Relaxed structures: Pa-3 PtAs2(100) on P63/mmc MoTe2(0001)

3 cells of PtAs2(100) on 10 of MoTe2(0001), with [010] along [1-100]; the film is strained by +2.4% and −1.4% in the plane and +0.0% along its normal. The learned potential PET-MAD placed the film on the substrate, for up to three pairs of terminations. DFT then relaxed up to 6 Å on each side of the interface, with the rest of the substrate held and the rest of the film rigid, and the same atoms of each slab alone.

The interface (96 As, 40 Mo, 48 Pt and 80 Te atoms), relaxed in r2SCAN+rVV10:
264
Lattice="0 6.1415 0 -17.7291 0 0 0 0 64" pbc="T T F"
Te -15.961 1.024 7.097
Te -12.415 1.024 7.097
Te -8.87 1.024 7.097
Te -5.324 1.024 7.097
Te -1.778 1.024 7.097
Te -14.188 4.094 7.097
Te -10.642 4.094 7.097
Te -7.097 4.094 7.097
Te -3.551 4.094 7.097
Te -0.005 4.094 7.097
Mo -14.19 2.048 8.886
Mo -10.644 2.048 8.886
Mo -7.099 2.048 8.886
Mo -3.553 2.048 8.886
Mo -0.007 2.048 8.886
Mo -15.963 5.119 8.886
Mo -12.417 5.119 8.886
Mo -8.871 5.119 8.886
Mo -5.326 5.119 8.886
Mo -1.78 5.119 8.886
Te -15.962 1.024 10.68
Te -12.416 1.024 10.68
Te -8.87 1.024 10.68
Te -5.325 1.024 10.68
Te -1.779 1.024 10.68
Te -14.189 4.094 10.68
Te -10.643 4.094 10.68
Te -7.098 4.094 10.68
Te -3.552 4.094 10.68
Te -0.006 4.094 10.68
Te -14.183 2.047 14.158
Te -10.637 2.047 14.158
Te -7.092 2.047 14.158
Te -3.546 2.047 14.158
Te 0 2.047 14.158
Te -15.956 5.118 14.158
Te -12.41 5.118 14.158
Te -8.865 5.118 14.158
Te -5.319 5.118 14.158
Te -1.773 5.118 14.158
Mo -15.956 1.024 15.953
Mo -12.41 1.024 15.953
Mo -8.865 1.024 15.953
Mo -5.319 1.024 15.953
Mo -1.773 1.024 15.953
Mo -14.183 4.094 15.953
Mo -10.637 4.094 15.953
Mo -7.092 4.094 15.953
Mo -3.546 4.094 15.953
Mo 0 4.094 15.953
Te -14.183 2.047 17.749
Te -10.637 2.047 17.749
Te -7.092 2.047 17.749
Te -3.546 2.047 17.749
Te 0 2.047 17.749
Te -15.956 5.118 17.749
Te -12.41 5.118 17.749
Te -8.865 5.118 17.749
Te -5.319 5.118 17.749
Te -1.773 5.118 17.749
Te -15.956 1.024 21.278
Te -12.41 1.024 21.278
Te -8.865 1.024 21.278
Te -5.319 1.024 21.278
Te -1.773 1.024 21.278
Te -14.183 4.094 21.278
Te -10.637 4.094 21.278
Te -7.092 4.094 21.278
Te -3.546 4.094 21.278
Te 0 4.094 21.278
Mo -14.183 2.047 23.073
Mo -10.637 2.047 23.073
Mo -7.092 2.047 23.073
Mo -3.546 2.047 23.073
Mo 0 2.047 23.073
Mo -15.956 5.118 23.073
Mo -12.41 5.118 23.073
Mo -8.865 5.118 23.073
Mo -5.319 5.118 23.073
Mo -1.773 5.118 23.073
Te -15.956 1.024 24.869
Te -12.41 1.024 24.869
Te -8.865 1.024 24.869
Te -5.319 1.024 24.869
Te -1.773 1.024 24.869
Te -14.183 4.094 24.869
Te -10.637 4.094 24.869
Te -7.092 4.094 24.869
Te -3.546 4.094 24.869
Te 0 4.094 24.869
Te -10.631 2.031 28.294
Te -7.058 2.049 28.287
Te -3.532 2.051 28.313
Te -12.406 5.128 28.311
Te -8.844 5.091 28.266
Te -5.302 5.13 28.3
Te -1.746 5.124 28.301
Te -15.922 5.158 28.348
Te -17.695 2.057 28.363
Te -14.17 2.077 28.36
Mo -8.825 0.987 30.045
Mo -12.387 1.013 30.12
Mo -5.312 1.023 30.107
Mo -1.78 1.005 30.11
Mo -17.705 4.142 30.118
Mo -14.152 4.14 30.144
Mo -10.618 4.102 30.075
Mo -7.075 4.099 30.087
Mo -3.531 4.118 30.088
Mo -15.913 1.036 30.174
Te -10.566 2.034 31.815
Te -14.116 2.094 31.924
Te -7.1 2.055 31.862
Te -3.545 2.071 31.864
Te -0.015 2.08 31.859
Te -12.343 5.119 31.941
Te -8.852 5.105 31.883
Te -5.315 5.122 31.923
Te -1.772 5.107 31.912
Te -15.932 5.139 31.974
As -14.546 0.556 34.744
As -8.61 0.622 34.767
As -2.704 0.592 34.8
As -5.642 2.04 34.783
As -11.604 2.06 34.787
As -17.438 2.004 34.869
Pt -15.273 2.813 35.517
Pt -9.396 2.823 35.526
Pt -0.516 5.941 35.539
Pt -12.356 5.975 35.511
Pt -6.433 5.969 35.516
Pt -3.476 2.82 35.561
As -13.031 3.609 35.993
As -7.116 3.594 35.971
As -1.212 3.603 35.972
As -15.964 5.171 36
As -10.07 5.199 35.961
As -4.162 5.193 36.008
As -13.152 0.525 37.693
As -7.247 0.527 37.696
As -1.343 0.521 37.715
As -16.1 2.092 37.709
As -10.195 2.107 37.703
As -4.298 2.105 37.72
Pt -12.463 2.868 38.359
Pt -6.559 2.867 38.358
Pt -0.64 2.858 38.358
Pt -15.413 5.907 38.369
Pt -9.509 5.913 38.355
Pt -3.606 5.912 38.377
As -14.739 3.584 39.057
As -8.834 3.586 39.054
As -2.922 3.587 39.057
As -17.694 5.191 39.059
As -11.787 5.196 39.053
As -5.884 5.194 39.057
As -14.755 0.507 40.666
As -8.845 0.507 40.666
As -2.936 0.507 40.666
As -17.713 2.134 40.658
As -11.804 2.134 40.658
As -5.894 2.134 40.658
Pt -15.427 2.854 41.36
Pt -9.517 2.854 41.36
Pt -3.607 2.854 41.36
Pt -12.473 5.922 41.364
Pt -6.563 5.922 41.364
Pt -0.653 5.922 41.364
As -13.137 3.563 42.059
As -7.228 3.563 42.059
As -1.318 3.563 42.059
As -16.101 5.197 42.061
As -10.191 5.197 42.061
As -4.282 5.197 42.061
As -13.141 0.495 43.66
As -7.231 0.495 43.66
As -1.321 0.495 43.66
As -16.102 2.125 43.659
As -10.192 2.125 43.659
As -4.282 2.125 43.659
Pt -12.475 2.852 44.357
Pt -6.565 2.852 44.357
Pt -0.656 2.852 44.357
Pt -15.428 5.921 44.362
Pt -9.518 5.921 44.362
Pt -3.608 5.921 44.362
As -14.755 3.576 45.055
As -8.846 3.576 45.055
As -2.936 3.576 45.055
As -17.717 5.208 45.063
As -11.808 5.208 45.063
As -5.898 5.208 45.063
As -14.755 0.507 46.663
As -8.845 0.507 46.663
As -2.936 0.507 46.663
As -17.713 2.134 46.655
As -11.804 2.134 46.655
As -5.894 2.134 46.655
Pt -15.427 2.854 47.356
Pt -9.517 2.854 47.356
Pt -3.607 2.854 47.356
Pt -12.473 5.922 47.361
Pt -6.563 5.922 47.361
Pt -0.653 5.922 47.361
As -13.137 3.563 48.056
As -7.228 3.563 48.056
As -1.318 3.563 48.056
As -16.101 5.197 48.058
As -10.191 5.197 48.058
As -4.282 5.197 48.058
As -13.141 0.495 49.657
As -7.231 0.495 49.657
As -1.321 0.495 49.657
As -16.102 2.125 49.656
As -10.192 2.125 49.656
As -4.282 2.125 49.656
Pt -12.475 2.852 50.354
Pt -6.565 2.852 50.354
Pt -0.656 2.852 50.354
Pt -15.428 5.921 50.359
Pt -9.518 5.921 50.359
Pt -3.608 5.921 50.359
As -14.755 3.576 51.052
As -8.846 3.576 51.052
As -2.936 3.576 51.052
As -17.717 5.208 51.06
As -11.808 5.208 51.06
As -5.898 5.208 51.06
As -14.75 0.527 52.661
As -8.84 0.527 52.661
As -2.93 0.527 52.661
As -17.701 2.116 52.658
As -11.792 2.116 52.658
As -5.882 2.116 52.658
Pt -15.438 2.848 53.35
Pt -9.528 2.848 53.35
Pt -3.618 2.848 53.35
Pt -12.485 5.941 53.352
Pt -6.575 5.941 53.352
Pt -0.665 5.941 53.352
As -13.159 3.592 53.989
As -7.25 3.592 53.989
As -1.34 3.592 53.989
As -16.113 5.192 53.992
As -10.204 5.192 53.992
As -4.294 5.192 53.992
As -13.124 0.525 55.757
As -7.215 0.525 55.757
As -1.305 0.525 55.757
As -16.08 2.12 55.753
As -10.17 2.12 55.753
As -4.261 2.12 55.753
Pt -12.463 2.921 56.202
Pt -6.553 2.921 56.202
Pt -0.644 2.921 56.202
Pt -15.416 5.865 56.205
Pt -9.506 5.865 56.205
Pt -3.597 5.865 56.205
As -14.647 3.665 56.971
As -8.738 3.665 56.971
As -2.828 3.665 56.971
As -17.602 5.12 56.972
As -11.692 5.12 56.972
As -5.782 5.12 56.972

The strained slab of Pa-3 PtAs2(100) alone (96 As and 48 Pt atoms), relaxed in r2SCAN+rVV10:
144
Lattice="0 6.1415 0 -17.7291 0 0 0 0 35.84" pbc="T T F"
As -14.391 0.604 6.82
As -8.481 0.604 6.82
As -2.571 0.604 6.82
As -17.345 2.048 6.819
As -11.435 2.048 6.819
As -5.526 2.049 6.819
Pt -15.184 2.812 7.618
Pt -9.274 2.812 7.618
Pt -3.365 2.812 7.618
Pt -12.229 5.982 7.618
Pt -6.319 5.982 7.618
Pt -0.41 5.982 7.618
As -12.898 3.589 8.039
As -6.988 3.589 8.039
As -1.078 3.589 8.039
As -15.852 5.206 8.041
As -9.943 5.206 8.041
As -4.033 5.206 8.041
As -13.103 0.532 9.754
As -7.194 0.532 9.754
As -1.284 0.532 9.754
As -16.058 2.12 9.754
As -10.148 2.12 9.754
As -4.239 2.12 9.754
Pt -12.406 2.878 10.418
Pt -6.496 2.878 10.418
Pt -0.586 2.878 10.418
Pt -15.359 5.916 10.421
Pt -9.45 5.916 10.421
Pt -3.54 5.916 10.421
As -14.687 3.592 11.113
As -8.777 3.592 11.113
As -2.867 3.592 11.113
As -17.641 5.202 11.114
As -11.731 5.202 11.114
As -5.822 5.202 11.114
As -14.688 0.511 12.727
As -8.778 0.511 12.727
As -2.869 0.511 12.727
As -17.646 2.139 12.719
As -11.737 2.139 12.719
As -5.827 2.139 12.719
Pt -15.36 2.858 13.421
Pt -9.45 2.858 13.421
Pt -3.54 2.858 13.421
Pt -12.406 5.926 13.425
Pt -6.496 5.926 13.425
Pt -0.586 5.926 13.425
As -13.07 3.567 14.121
As -7.161 3.567 14.121
As -1.251 3.567 14.121
As -16.034 5.201 14.123
As -10.124 5.201 14.123
As -4.215 5.201 14.123
As -13.074 0.499 15.722
As -7.164 0.499 15.722
As -1.254 0.499 15.722
As -16.035 2.129 15.72
As -10.125 2.129 15.72
As -4.215 2.129 15.72
Pt -12.408 2.856 16.419
Pt -6.498 2.856 16.419
Pt -0.589 2.856 16.419
Pt -15.361 5.925 16.424
Pt -9.451 5.925 16.424
Pt -3.541 5.925 16.424
As -14.688 3.58 17.117
As -8.779 3.58 17.117
As -2.869 3.58 17.117
As -17.65 5.212 17.125
As -11.741 5.212 17.125
As -5.831 5.212 17.125
As -14.688 0.511 18.724
As -8.778 0.511 18.724
As -2.869 0.511 18.724
As -17.646 2.139 18.716
As -11.737 2.139 18.716
As -5.827 2.139 18.716
Pt -15.36 2.858 19.418
Pt -9.45 2.858 19.418
Pt -3.54 2.858 19.418
Pt -12.406 5.926 19.422
Pt -6.496 5.926 19.422
Pt -0.586 5.926 19.422
As -13.07 3.567 20.117
As -7.161 3.567 20.117
As -1.251 3.567 20.117
As -16.034 5.201 20.12
As -10.124 5.201 20.12
As -4.215 5.201 20.12
As -13.074 0.499 21.718
As -7.164 0.499 21.718
As -1.254 0.499 21.718
As -16.035 2.129 21.717
As -10.125 2.129 21.717
As -4.215 2.129 21.717
Pt -12.408 2.856 22.416
Pt -6.498 2.856 22.416
Pt -0.589 2.856 22.416
Pt -15.361 5.925 22.421
Pt -9.451 5.925 22.421
Pt -3.541 5.925 22.421
As -14.688 3.58 23.114
As -8.779 3.58 23.114
As -2.869 3.58 23.114
As -17.65 5.212 23.122
As -11.741 5.212 23.122
As -5.831 5.212 23.122
As -14.683 0.532 24.722
As -8.773 0.532 24.722
As -2.863 0.532 24.722
As -17.634 2.12 24.72
As -11.725 2.12 24.72
As -5.815 2.12 24.72
Pt -15.37 2.853 25.412
Pt -9.461 2.853 25.412
Pt -3.551 2.853 25.412
Pt -12.418 5.945 25.413
Pt -6.508 5.945 25.413
Pt -0.598 5.945 25.413
As -13.092 3.597 26.051
As -7.183 3.597 26.051
As -1.273 3.597 26.051
As -16.046 5.196 26.054
As -10.137 5.196 26.054
As -4.227 5.196 26.054
As -13.057 0.529 27.818
As -7.148 0.529 27.818
As -1.238 0.529 27.818
As -16.013 2.124 27.814
As -10.103 2.124 27.814
As -4.194 2.124 27.814
Pt -12.396 2.925 28.263
Pt -6.487 2.925 28.263
Pt -0.577 2.925 28.263
Pt -15.349 5.869 28.267
Pt -9.439 5.869 28.267
Pt -3.53 5.869 28.267
As -14.58 3.669 29.032
As -8.671 3.669 29.032
As -2.761 3.669 29.032
As -17.535 5.124 29.033
As -11.625 5.124 29.033
As -5.715 5.124 29.033
